Relaxed structures: monolayer ZrSe2 on CuZn(110)

The learned potential PET-MAD placed the sheet on the contact. DFT then relaxed the sheet and the contact's outer planes.

The sheet on a slab of the contact (Cu60Se24Zn60Zr12), relaxed in r2SCAN+rVV10:
156
Lattice="-1.8962 9.8527 0 -15.1692 0 0 0 0 27.8724" pbc="T T F"
Zn -10.113 0 7.039
Zn -5.056 0 7.039
Zn 0 0 7.039
Zn -11.851 2.463 7.039
Zn -6.795 2.463 7.039
Zn -1.738 2.463 7.039
Zn -13.589 4.926 7.039
Zn -8.533 4.926 7.039
Zn -3.476 4.926 7.039
Zn -15.327 7.389 7.039
Zn -10.271 7.389 7.039
Zn -5.214 7.389 7.039
Cu -12.641 0 7.179
Cu -7.585 0 7.179
Cu -2.528 0 7.179
Cu -14.379 2.463 7.179
Cu -9.323 2.463 7.179
Cu -4.266 2.463 7.179
Cu -11.061 4.926 7.179
Cu -6.005 4.926 7.179
Cu -0.948 4.926 7.179
Cu -12.799 7.389 7.179
Cu -7.743 7.389 7.179
Cu -2.686 7.389 7.179
Zn -13.51 1.232 9.131
Cu -10.982 1.232 9.109
Zn -8.454 1.232 9.131
Cu -5.925 1.232 9.109
Zn -3.397 1.232 9.131
Cu -0.869 1.232 9.109
Zn -15.248 3.695 9.131
Cu -12.72 3.695 9.109
Zn -10.192 3.695 9.131
Cu -7.664 3.695 9.109
Zn -5.135 3.695 9.131
Cu -2.607 3.695 9.109
Cu -14.458 6.158 9.109
Zn -11.93 6.158 9.131
Cu -9.402 6.158 9.109
Zn -6.874 6.158 9.131
Cu -4.345 6.158 9.109
Zn -1.817 6.158 9.131
Cu -16.196 8.621 9.109
Zn -13.668 8.621 9.131
Cu -11.14 8.621 9.109
Zn -8.612 8.621 9.131
Cu -6.083 8.621 9.109
Zn -3.555 8.621 9.131
Cu -12.641 0 11.123
Zn -10.113 0 11.121
Cu -7.585 0 11.123
Zn -5.056 0 11.121
Cu -2.528 0 11.123
Zn 0 0 11.121
Cu -14.379 2.463 11.123
Zn -11.851 2.463 11.121
Cu -9.323 2.463 11.123
Zn -6.795 2.463 11.121
Cu -4.266 2.463 11.123
Zn -1.738 2.463 11.121
Zn -13.589 4.926 11.121
Cu -11.061 4.926 11.123
Zn -8.533 4.926 11.121
Cu -6.005 4.926 11.123
Zn -3.476 4.926 11.121
Cu -0.948 4.926 11.123
Zn -15.327 7.389 11.121
Cu -12.799 7.389 11.123
Zn -10.271 7.389 11.121
Cu -7.743 7.389 11.123
Zn -5.214 7.389 11.121
Cu -2.686 7.389 11.123
Zn -13.51 1.232 13.107
Cu -10.982 1.232 13.129
Zn -8.454 1.232 13.107
Cu -5.925 1.232 13.129
Zn -3.397 1.232 13.107
Cu -0.869 1.232 13.129
Zn -15.248 3.695 13.107
Cu -12.72 3.695 13.129
Zn -10.192 3.695 13.107
Cu -7.664 3.695 13.129
Zn -5.135 3.695 13.107
Cu -2.607 3.695 13.129
Cu -14.458 6.158 13.129
Zn -11.93 6.158 13.107
Cu -9.402 6.158 13.129
Zn -6.874 6.158 13.107
Cu -4.345 6.158 13.129
Zn -1.817 6.158 13.107
Cu -16.196 8.621 13.129
Zn -13.668 8.621 13.107
Cu -11.14 8.621 13.129
Zn -8.612 8.621 13.107
Cu -6.083 8.621 13.129
Zn -3.555 8.621 13.107
Cu -7.559 0.009 15.017
Cu -9.295 2.489 15.034
Cu -16.111 4.945 15.033
Cu -11.039 4.922 15.021
Zn -15.303 7.407 15.045
Cu -7.733 7.406 14.978
Zn -15.152 0.001 15.077
Zn -5.025 0.021 15.144
Cu -2.491 0.002 15.118
Cu -14.398 2.482 15.105
Zn -6.771 2.486 15.138
Cu -4.246 2.497 15.129
Zn -1.739 2.469 15.088
Zn -13.578 4.921 15.099
Zn -8.518 4.942 15.09
Zn -3.476 4.929 15.075
Cu -5.993 4.973 15.056
Cu -12.795 7.368 15.094
Zn -10.262 7.397 15.121
Zn -5.195 7.42 15.111
Cu -2.658 7.381 15.068
Cu -14.543 9.849 15.13
Zn -10.106 0.002 15.155
Zn -11.847 2.458 15.152
Se -2.031 6.33 17.395
Se -15.235 2.969 17.491
Se -5.809 6.292 17.495
Se -13.302 6.372 17.508
Se -3.941 9.631 17.532
Se -11.458 3.011 17.638
Se -7.708 2.976 17.596
Se -3.934 2.968 17.551
Se -9.609 6.341 17.555
Se -15.2 9.643 17.555
Se -7.707 9.61 17.606
Se -11.485 9.643 17.66
Zr -15.273 5.234 19.05
Zr -3.889 5.201 19.118
Zr -2.002 8.516 19.104
Zr -2.001 1.933 19.174
Zr -11.483 5.228 19.212
Zr -7.687 5.215 19.173
Zr -5.78 8.493 19.204
Zr -13.379 1.943 19.25
Zr -9.576 1.943 19.3
Zr -5.78 1.934 19.266
Zr -13.379 8.52 19.263
Zr -9.582 8.508 19.256
Se -1.97 4.159 20.646
Se -15.289 0.805 20.72
Se -13.433 4.174 20.705
Se -5.772 4.169 20.725
Se -15.318 7.381 20.667
Se -7.668 7.398 20.744
Se -3.86 7.396 20.672
Se -11.505 0.843 20.82
Se -7.672 0.834 20.82
Se -3.863 0.826 20.761
Se -9.576 4.175 20.767
Se -11.486 7.41 20.78

The sheet on a slab of the contact (Cu72Se24Zn72Zr12), relaxed in r2SCAN+rVV10:
180
Lattice="-1.8962 9.8527 0 -15.1692 0 0 0 0 29.9206" pbc="T T F"
Zn -13.51 1.232 7.049
Zn -8.454 1.232 7.049
Zn -3.397 1.232 7.049
Zn -15.248 3.695 7.049
Zn -10.192 3.695 7.049
Zn -5.135 3.695 7.049
Zn -11.93 6.158 7.049
Zn -6.874 6.158 7.049
Zn -1.817 6.158 7.049
Zn -13.668 8.621 7.049
Zn -8.612 8.621 7.049
Zn -3.555 8.621 7.049
Cu -10.982 1.232 7.202
Cu -5.925 1.232 7.202
Cu -0.869 1.232 7.202
Cu -12.72 3.695 7.202
Cu -7.664 3.695 7.202
Cu -2.607 3.695 7.202
Cu -14.458 6.158 7.202
Cu -9.402 6.158 7.202
Cu -4.345 6.158 7.202
Cu -16.196 8.621 7.202
Cu -11.14 8.621 7.202
Cu -6.083 8.621 7.202
Cu -12.641 0 9.111
Cu -7.585 0 9.111
Cu -2.528 0 9.111
Cu -14.379 2.463 9.111
Cu -9.323 2.463 9.111
Cu -4.266 2.463 9.111
Cu -11.061 4.926 9.111
Cu -6.005 4.926 9.111
Cu -0.948 4.926 9.111
Cu -12.799 7.389 9.111
Cu -7.743 7.389 9.111
Cu -2.686 7.389 9.111
Zn -10.113 0 9.161
Zn -5.056 0 9.161
Zn 0 0 9.161
Zn -11.851 2.463 9.161
Zn -6.795 2.463 9.161
Zn -1.738 2.463 9.161
Zn -13.589 4.926 9.161
Zn -8.533 4.926 9.161
Zn -3.476 4.926 9.161
Zn -15.327 7.389 9.161
Zn -10.271 7.389 9.161
Zn -5.214 7.389 9.161
Zn -13.51 1.232 11.124
Zn -8.454 1.232 11.124
Zn -3.397 1.232 11.124
Zn -15.248 3.695 11.124
Zn -10.192 3.695 11.124
Zn -5.135 3.695 11.124
Zn -11.93 6.158 11.124
Zn -6.874 6.158 11.124
Zn -1.817 6.158 11.124
Zn -13.668 8.621 11.124
Zn -8.612 8.621 11.124
Zn -3.555 8.621 11.124
Cu -10.982 1.232 11.163
Cu -5.925 1.232 11.163
Cu -0.869 1.232 11.163
Cu -12.72 3.695 11.163
Cu -7.664 3.695 11.163
Cu -2.607 3.695 11.163
Cu -14.458 6.158 11.163
Cu -9.402 6.158 11.163
Cu -4.345 6.158 11.163
Cu -16.196 8.621 11.163
Cu -11.14 8.621 11.163
Cu -6.083 8.621 11.163
Cu -12.641 0 13.132
Cu -7.585 0 13.132
Cu -2.528 0 13.132
Cu -14.379 2.463 13.132
Cu -9.323 2.463 13.132
Cu -4.266 2.463 13.132
Cu -11.061 4.926 13.132
Cu -6.005 4.926 13.132
Cu -0.948 4.926 13.132
Cu -12.799 7.389 13.132
Cu -7.743 7.389 13.132
Cu -2.686 7.389 13.132
Zn -10.113 0 13.166
Zn -5.056 0 13.166
Zn 0 0 13.166
Zn -11.851 2.463 13.166
Zn -6.795 2.463 13.166
Zn -1.738 2.463 13.166
Zn -13.589 4.926 13.166
Zn -8.533 4.926 13.166
Zn -3.476 4.926 13.166
Zn -15.327 7.389 13.166
Zn -10.271 7.389 13.166
Zn -5.214 7.389 13.166
Zn -13.51 1.232 15.123
Zn -8.454 1.232 15.123
Zn -3.397 1.232 15.123
Zn -15.248 3.695 15.123
Zn -10.192 3.695 15.123
Zn -5.135 3.695 15.123
Zn -11.93 6.158 15.123
Zn -6.874 6.158 15.123
Zn -1.817 6.158 15.123
Zn -13.668 8.621 15.123
Zn -8.612 8.621 15.123
Zn -3.555 8.621 15.123
Cu -10.982 1.232 15.173
Cu -5.925 1.232 15.173
Cu -0.869 1.232 15.173
Cu -12.72 3.695 15.173
Cu -7.664 3.695 15.173
Cu -2.607 3.695 15.173
Cu -14.458 6.158 15.173
Cu -9.402 6.158 15.173
Cu -4.345 6.158 15.173
Cu -16.196 8.621 15.173
Cu -11.14 8.621 15.173
Cu -6.083 8.621 15.173
Cu -7.55 0.018 17.038
Cu -9.29 2.495 17.048
Cu -16.098 4.95 17.049
Cu -11.029 4.925 17.039
Cu -7.721 7.414 17.005
Zn -15.134 0.017 17.114
Cu -2.473 0.007 17.143
Cu -14.383 2.502 17.125
Zn -1.728 2.475 17.122
Zn -13.561 4.939 17.131
Zn -3.465 4.94 17.113
Zn -8.507 4.95 17.124
Cu -5.981 4.974 17.066
Zn -15.29 7.412 17.082
Cu -12.779 7.382 17.119
Cu -2.648 7.394 17.087
Cu -12.633 0.002 17.152
Zn -10.094 0.014 17.192
Zn -5.014 0.027 17.183
Zn -11.836 2.463 17.187
Zn -6.763 2.493 17.176
Cu -4.234 2.507 17.151
Zn -10.25 7.404 17.157
Zn -5.187 7.425 17.154
Se -1.955 6.391 19.422
Se -15.161 3.025 19.51
Se -13.223 6.431 19.528
Se -5.731 6.366 19.543
Se -7.617 3.039 19.636
Se -3.861 3.028 19.573
Se -9.523 6.414 19.589
Se -15.128 9.694 19.579
Se -3.867 9.682 19.561
Se -11.368 3.079 19.652
Se -11.395 9.708 19.685
Se -7.62 9.669 19.655
Zr -15.191 5.292 21.073
Zr -3.805 5.26 21.147
Zr -1.922 8.573 21.139
Zr -1.919 1.99 21.195
Zr -11.402 5.294 21.237
Zr -7.606 5.285 21.211
Zr -13.298 2.003 21.258
Zr -9.495 2.005 21.328
Zr -5.698 2.001 21.306
Zr -13.297 8.587 21.283
Zr -9.5 8.575 21.298
Zr -5.696 8.561 21.254
Se -15.204 0.871 22.739
Se -13.351 4.23 22.722
Se -1.887 4.216 22.669
Se -15.233 7.436 22.691
Se -3.775 7.45 22.711
Se -11.428 0.907 22.839
Se -3.777 0.895 22.8
Se -9.498 4.239 22.795
Se -5.69 4.235 22.76
Se -11.41 7.47 22.809
Se -7.588 7.459 22.789
Se -7.593 0.902 22.857
